Relaxed structures: P-3m1 MgI2(01-11) on Pnnm OsSb2(010)

5 cells of MgI2(01-11) on 8 of OsSb2(010), with [5-4-13] along [201]; the film is strained by +0.2% and −4.9% in the plane and +1.7% along its normal. The learned potential PET-MAD placed the film on the substrate, for up to three pairs of terminations. DFT then relaxed up to 6 Å on each side of the interface, with the rest of the substrate held and the rest of the film rigid, and the same atoms of each slab alone.

The interface (60 I, 30 Mg, 56 Os and 112 Sb atoms), relaxed in r2SCAN+rVV10:
258
Lattice="3.2256 11.9001 0 -12.9023 0 0 0 0 56" pbc="T T F"
Sb -11.293 4.148 6.897
Sb -8.068 4.148 6.897
Sb -4.842 4.148 6.897
Sb -1.616 4.148 6.897
Sb -8.068 10.098 6.897
Sb -4.842 10.098 6.897
Sb -1.616 10.098 6.897
Sb 1.609 10.098 6.897
Os -9.679 5.864 8.133
Os -6.453 5.864 8.133
Os -3.227 5.864 8.133
Os -0.002 5.864 8.133
Os -9.679 11.814 8.133
Os -6.453 11.814 8.133
Os -3.227 11.814 8.133
Os -0.002 11.814 8.133
Sb -11.291 1.901 8.851
Sb -8.066 1.901 8.851
Sb -4.84 1.901 8.851
Sb -1.615 1.901 8.851
Sb -8.066 7.851 8.851
Sb -4.84 7.851 8.851
Sb -1.615 7.851 8.851
Sb 1.611 7.851 8.851
Sb -9.679 4.85 10.427
Sb -6.453 4.85 10.427
Sb -3.227 4.85 10.427
Sb -0.002 4.85 10.427
Sb -9.679 10.8 10.427
Sb -6.453 10.8 10.427
Sb -3.227 10.8 10.427
Sb -0.002 10.8 10.427
Os -11.293 2.957 11.331
Os -8.067 2.957 11.331
Os -4.841 2.957 11.331
Os -1.616 2.957 11.331
Os -8.067 8.907 11.331
Os -4.841 8.907 11.331
Os -1.616 8.907 11.331
Os 1.61 8.907 11.331
Sb -9.677 1.079 12.285
Sb -6.451 1.079 12.285
Sb -3.226 1.079 12.285
Sb 0 1.079 12.285
Sb -9.677 7.029 12.285
Sb -6.451 7.029 12.285
Sb -3.226 7.029 12.285
Sb 0 7.029 12.285
Sb -11.29 4.054 13.74
Sb -8.064 4.054 13.74
Sb -4.838 4.054 13.74
Sb -1.613 4.054 13.74
Sb -8.064 10.004 13.74
Sb -4.838 10.004 13.74
Sb -1.613 10.004 13.74
Sb 1.613 10.004 13.74
Os -9.677 0 14.688
Os -6.451 0 14.688
Os -3.226 0 14.688
Os 0 0 14.688
Os -9.677 5.95 14.688
Os -6.451 5.95 14.688
Os -3.226 5.95 14.688
Os 0 5.95 14.688
Sb -11.29 1.896 15.636
Sb -8.064 1.896 15.636
Sb -4.838 1.896 15.636
Sb -1.613 1.896 15.636
Sb -8.064 7.846 15.636
Sb -4.838 7.846 15.636
Sb -1.613 7.846 15.636
Sb 1.613 7.846 15.636
Sb -9.677 4.871 17.092
Sb -6.451 4.871 17.092
Sb -3.226 4.871 17.092
Sb 0 4.871 17.092
Sb -9.677 10.821 17.092
Sb -6.451 10.821 17.092
Sb -3.226 10.821 17.092
Sb 0 10.821 17.092
Os -11.29 2.975 18.04
Os -8.064 2.975 18.04
Os -4.838 2.975 18.04
Os -1.613 2.975 18.04
Os -8.064 8.925 18.04
Os -4.838 8.925 18.04
Os -1.613 8.925 18.04
Os 1.613 8.925 18.04
Sb -9.677 1.079 18.988
Sb -6.451 1.079 18.988
Sb -3.226 1.079 18.988
Sb 0 1.079 18.988
Sb -9.677 7.029 18.988
Sb -6.451 7.029 18.988
Sb -3.226 7.029 18.988
Sb 0 7.029 18.988
Sb -11.29 4.054 20.443
Sb -8.064 4.054 20.443
Sb -4.838 4.054 20.443
Sb -1.613 4.054 20.443
Sb -8.064 10.004 20.443
Sb -4.838 10.004 20.443
Sb -1.613 10.004 20.443
Sb 1.613 10.004 20.443
Os -9.677 0 21.391
Os -6.451 0 21.391
Os -3.226 0 21.391
Os 0 0 21.391
Os -9.677 5.95 21.391
Os -6.451 5.95 21.391
Os -3.226 5.95 21.391
Os 0 5.95 21.391
Sb -11.29 1.896 22.339
Sb -8.064 1.896 22.339
Sb -4.838 1.896 22.339
Sb -1.613 1.896 22.339
Sb -8.064 7.846 22.339
Sb -4.838 7.846 22.339
Sb -1.613 7.846 22.339
Sb 1.613 7.846 22.339
Sb -9.677 4.871 23.795
Sb -6.451 4.871 23.795
Sb -3.226 4.871 23.795
Sb 0 4.871 23.795
Sb -9.677 10.821 23.795
Sb -6.451 10.821 23.795
Sb -3.226 10.821 23.795
Sb 0 10.821 23.795
Os -11.284 2.989 24.748
Os -8.053 2.987 24.748
Os -1.615 2.985 24.745
Os -4.84 8.939 24.731
Os -1.606 8.94 24.748
Os 1.625 8.94 24.743
Os -4.842 2.973 24.763
Os -8.073 8.929 24.758
Sb -9.667 1.103 25.658
Sb -6.451 1.079 25.706
Sb -3.226 1.091 25.677
Sb 0.002 1.109 25.67
Sb -9.68 7.033 25.706
Sb -6.452 7.048 25.662
Sb -3.221 7.057 25.655
Sb 0.01 7.053 25.661
Sb -11.274 4.056 27.196
Sb -8.053 4.058 27.182
Sb -4.835 4.053 27.198
Sb -1.612 4.063 27.161
Sb -8.077 10.038 27.17
Sb -4.851 10.005 27.151
Sb -1.587 9.994 27.195
Sb 1.621 10.035 27.164
Os -9.665 0.066 27.939
Os -3.216 6.028 27.936
Os 0.021 6.003 27.939
Os -6.456 0.006 28.037
Os -3.208 0.089 27.992
Os -0.01 0.115 27.977
Os -6.444 6.034 27.958
Os -9.668 6.013 28.061
Sb -11.249 1.829 29.111
Sb -4.852 1.843 29.142
Sb -8.068 1.873 29.091
Sb -1.623 1.937 29.127
Sb -4.818 7.8 29.054
Sb -1.578 7.761 29.119
Sb 1.58 7.85 29.075
Sb -8.049 7.864 29.083
I -3.193 10.659 30.718
I -9.411 5.078 30.863
Mg -8.365 7.838 32.087
I 0.532 11.889 32.081
Mg -5.346 0.944 32.282
Mg -1.975 2.755 32.315
I -12.122 2.549 32.519
I -5.599 7.483 32.472
I -8.128 10.682 32.504
Mg 1.218 5.299 32.623
I -1.564 5.766 32.555
Mg -5.361 10.322 32.584
I -4.784 3.641 32.696
I 1.699 8.137 32.791
I -8.22 1.349 32.874
I -5.08 0.43 35.24
I -8.237 7.561 35.31
I -1.849 2.767 35.373
I -4.998 10.001 35.386
I -11.409 5.133 35.463
Mg -1.394 5.559 35.619
Mg -7.872 0.926 35.709
Mg -4.632 3.244 35.657
Mg 1.87 7.976 35.69
Mg -7.882 10.345 35.655
I -0.996 8.382 35.908
I 2.203 10.805 35.949
I -10.725 1.258 36.013
I -7.462 3.728 35.993
I -4.212 6.058 35.987
I -7.585 0.54 38.594
I -4.36 2.92 38.594
I -1.134 5.3 38.594
I -10.811 7.68 38.594
I -7.585 10.06 38.594
Mg -10.445 0.954 38.899
Mg -7.219 3.334 38.899
Mg -3.994 5.714 38.899
Mg -0.768 8.094 38.899
Mg 2.458 10.474 38.899
I -0.4 1.367 39.203
I -10.077 3.747 39.203
I -6.851 6.127 39.203
I -3.625 8.507 39.203
I -0.4 10.887 39.203
I -10.24 0.631 41.836
I -7.015 3.011 41.836
I -3.789 5.391 41.836
I -0.563 7.772 41.836
I 2.662 10.152 41.836
Mg -0.197 1.045 42.142
Mg -9.874 3.425 42.142
Mg -6.648 5.805 42.142
Mg -3.423 8.185 42.142
Mg -0.197 10.565 42.142
I -3.055 1.458 42.445
I 0.171 3.838 42.445
I -9.506 6.218 42.445
I -6.28 8.598 42.445
I -3.055 10.978 42.445
I 0.017 0.735 45.075
I -9.66 3.115 45.075
I -6.434 5.495 45.075
I -3.209 7.875 45.075
I 0.017 10.255 45.075
Mg -2.817 1.156 45.382
Mg 0.409 3.536 45.382
Mg -9.268 5.916 45.382
Mg -6.042 8.296 45.382
Mg -2.817 10.676 45.382
I -5.688 1.62 45.555
I -2.462 4 45.555
I 0.764 6.38 45.555
I -8.913 8.76 45.555
I -5.688 11.14 45.555
I -2.629 0.898 48.297
I 0.597 3.278 48.297
I -9.08 5.658 48.297
I -5.854 8.038 48.297
I -2.629 10.418 48.297
Mg -5.547 1.411 48.384
Mg -2.321 3.791 48.384
Mg 0.905 6.171 48.384
Mg -8.772 8.551 48.384
Mg -5.547 10.931 48.384
I -8.189 1.597 49.226
I -4.963 3.977 49.226
I -1.738 6.357 49.226
I 1.488 8.737 49.226
I -8.189 11.117 49.226

The strained slab of P-3m1 MgI2(01-11) alone (60 I and 30 Mg atoms), relaxed in r2SCAN+rVV10:
90
Lattice="3.2256 11.9001 0 -12.9023 0 0 0 0 30.72" pbc="T T F"
I -12.102 2.779 6.646
I -5.651 7.533 6.642
I -2.418 0.393 6.652
I -8.871 5.151 6.662
I -2.426 9.91 6.657
Mg -5.066 0.576 7.5
Mg -1.84 2.959 7.501
Mg 1.386 5.34 7.502
Mg -8.292 7.718 7.502
Mg -5.069 10.096 7.5
I -7.985 1.085 7.592
I -4.758 3.466 7.593
I -1.534 5.85 7.595
I 1.693 8.23 7.592
I -7.987 10.611 7.593
I -4.933 0.364 10.329
I -1.698 2.748 10.332
I -11.38 5.123 10.331
I -8.156 7.502 10.334
I -4.928 9.882 10.329
Mg -7.802 0.825 10.503
Mg -4.571 3.208 10.503
Mg -1.348 5.591 10.504
Mg 1.876 7.965 10.504
Mg -7.799 10.345 10.503
I -10.634 1.245 10.821
I -7.404 3.625 10.82
I -4.182 6.009 10.82
I -0.955 8.392 10.822
I 2.27 10.762 10.819
I -7.56 0.527 13.446
I -4.335 2.907 13.446
I -1.109 5.287 13.446
I -10.786 7.667 13.446
I -7.56 10.047 13.446
Mg -10.42 0.941 13.751
Mg -7.194 3.321 13.751
Mg -3.968 5.701 13.751
Mg -0.743 8.081 13.751
Mg 2.483 10.461 13.751
I -0.375 1.354 14.055
I -10.051 3.734 14.055
I -6.826 6.114 14.055
I -3.6 8.494 14.055
I -0.375 10.874 14.055
I -10.215 0.619 16.688
I -6.989 2.999 16.688
I -3.764 5.379 16.688
I -0.538 7.759 16.688
I 2.687 10.139 16.688
Mg -0.172 1.032 16.994
Mg -9.849 3.412 16.994
Mg -6.623 5.792 16.994
Mg -3.397 8.172 16.994
Mg -0.172 10.552 16.994
I -3.029 1.445 17.297
I 0.196 3.825 17.297
I -9.48 6.205 17.297
I -6.255 8.585 17.297
I -3.029 10.965 17.297
I 0.042 0.722 19.927
I -9.635 3.102 19.927
I -6.409 5.482 19.927
I -3.183 7.862 19.927
I 0.042 10.242 19.927
Mg -2.791 1.143 20.234
Mg 0.434 3.523 20.234
Mg -9.243 5.903 20.234
Mg -6.017 8.283 20.234
Mg -2.791 10.663 20.234
I -5.662 1.607 20.407
I -2.437 3.987 20.407
I 0.789 6.367 20.407
I -8.888 8.747 20.407
I -5.662 11.127 20.407
I -2.604 0.885 23.149
I 0.622 3.265 23.149
I -9.055 5.645 23.149
I -5.829 8.025 23.149
I -2.604 10.405 23.149
Mg -5.521 1.398 23.236
Mg -2.296 3.779 23.236
Mg 0.93 6.159 23.236
Mg -8.747 8.539 23.236
Mg -5.521 10.918 23.236
I -8.164 1.584 24.078
I -4.938 3.964 24.078
I -1.712 6.345 24.078
I 1.513 8.725 24.078
I -8.164 11.104 24.078
